Relaxed crystal structures

YCo2B2 (I4/mmm), relaxed in PBE:
{"group": "I4/mmm", "cell": {"a": 3.547, "c": 9.427}, "sites": [["Y", "2a", 0, 0, 0], ["Co", "4d", 0, 0.5, 0.25], ["B", "4e", 0, 0, 0.3479]]}

YFe2B2 (I4/mmm), relaxed in PBE:
{"group": "I4/mmm", "cell": {"a": 3.603, "c": 9.458}, "sites": [["Y", "2a", 0, 0, 0], ["Fe", "4d", 0, 0.5, 0.25], ["B", "4e", 0, 0, 0.3413]]}

YNi2B2 (C2/c), relaxed in PBE:
{"group": "C2/c", "cell": {"a": 8.406, "b": 5.3, "c": 6.956, "beta": 128.08}, "sites": [["Y", "4e", 0, 0.6335, 0.25], ["Ni", "8f", 0.176, 0.1563, 0.2996], ["B", "8f", 0.1044, 0.0749, 0.5248]]}

YB4 (P4/mbm), relaxed in PBE:
{"group": "P4/mbm", "cell": {"a": 7.104, "c": 4.021}, "sites": [["Y", "4g", 0.3177, 0.8177, 0], ["B", "4e", 0, 0, 0.2031], ["B", "4h", 0.087, 0.587, 0.5], ["B", "8j", 0.1761, 0.0385, 0.5]]}

YW2B2 (C2/c), relaxed in PBE:
{"group": "C2/c", "cell": {"a": 8.552, "b": 6.004, "c": 7.844, "beta": 130.98}, "sites": [["Y", "4e", 0, 0.6655, 0.25], ["W", "8f", 0.1695, 0.1723, 0.2923], ["B", "8f", 0.1203, 0.0195, 0.5262]]}

YPt2B2 (C2/c), no spin, relaxed in PBE:
{"group": "C2/c", "cell": {"a": 8.897, "b": 5.513, "c": 7.412, "beta": 126.49}, "sites": [["Y", "4e", 0, 0.6378, 0.25], ["Pt", "8f", 0.182, 0.1551, 0.296], ["B", "8f", 0.0998, 0.0758, 0.52]]}

YCo2B2 (Fddd), relaxed in PBE:
{"group": "Fddd", "origin": 1, "cell": {"a": 5.627, "b": 8.69, "c": 9.877}, "sites": [["Y", "8a", 0, 0, 0], ["Co", "16g", 0, 0, 0.6266], ["B", "16f", 0, 0.3198, 0]]}

YWB2 (Pnma), relaxed in PBE:
{"group": "Pnma", "cell": {"a": 5.96, "b": 5.399, "c": 6.572}, "sites": [["Y", "4c", 0.0147, 0.25, 0.6634], ["W", "4c", 0.1804, 0.25, 0.1909], ["B", "8d", 0.3703, 0.0736, 0.4681]]}

YMoB3 (Cmcm), relaxed in PBE:
{"group": "Cmcm", "cell": {"a": 3.525, "b": 19.942, "c": 3.189}, "sites": [["Y", "4c", 0, 0.4257, 0.25], ["Mo", "4c", 0, 0.7078, 0.25], ["B", "4c", 0, 0.0222, 0.25], ["B", "4c", 0, 0.1253, 0.25], ["B", "4c", 0, 0.8274, 0.25]]}

YRuB3 (Cmcm), no spin, relaxed in PBE:
{"group": "Cmcm", "cell": {"a": 3.575, "b": 20.414, "c": 3.103}, "sites": [["Y", "4c", 0, 0.4198, 0.25], ["Ru", "4c", 0, 0.7092, 0.25], ["B", "4c", 0, 0.0155, 0.25], ["B", "4c", 0, 0.1466, 0.25], ["B", "4c", 0, 0.8166, 0.25]]}

YCo2B2 (C2/c), relaxed in PBE:
{"group": "C2/c", "cell": {"a": 8.395, "b": 5.101, "c": 6.966, "beta": 127.2}, "sites": [["Y", "4e", 0, 0.6259, 0.25], ["Co", "8f", 0.1767, 0.1495, 0.2946], ["B", "8f", 0.1023, 0.081, 0.5162]]}

YCo2B2 (P-1), no spin, relaxed in PBE:
{"group": "P-1", "cell": {"a": 4.844, "b": 5.053, "c": 6.945, "alpha": 125.09, "beta": 120.67, "gamma": 65.55}, "sites": [["Y", "2i", 0.3595, 0.6339, 0.233], ["Co", "2i", 0.0752, 0.3227, 0.318], ["Co", "2i", 0.658, 1.0383, 0.2322], ["B", "2i", 0.06, 0.1844, 0.5486], ["B", "2i", 0.816, 0.99, 0.9941]]}

YFe2B2 (Fddd), relaxed in PBE:
{"group": "Fddd", "origin": 1, "cell": {"a": 5.983, "b": 8.609, "c": 9.51}, "sites": [["Y", "8a", 0, 0, 0], ["Fe", "16g", 0, 0, 0.6311], ["B", "16f", 0, 0.3153, 0]]}
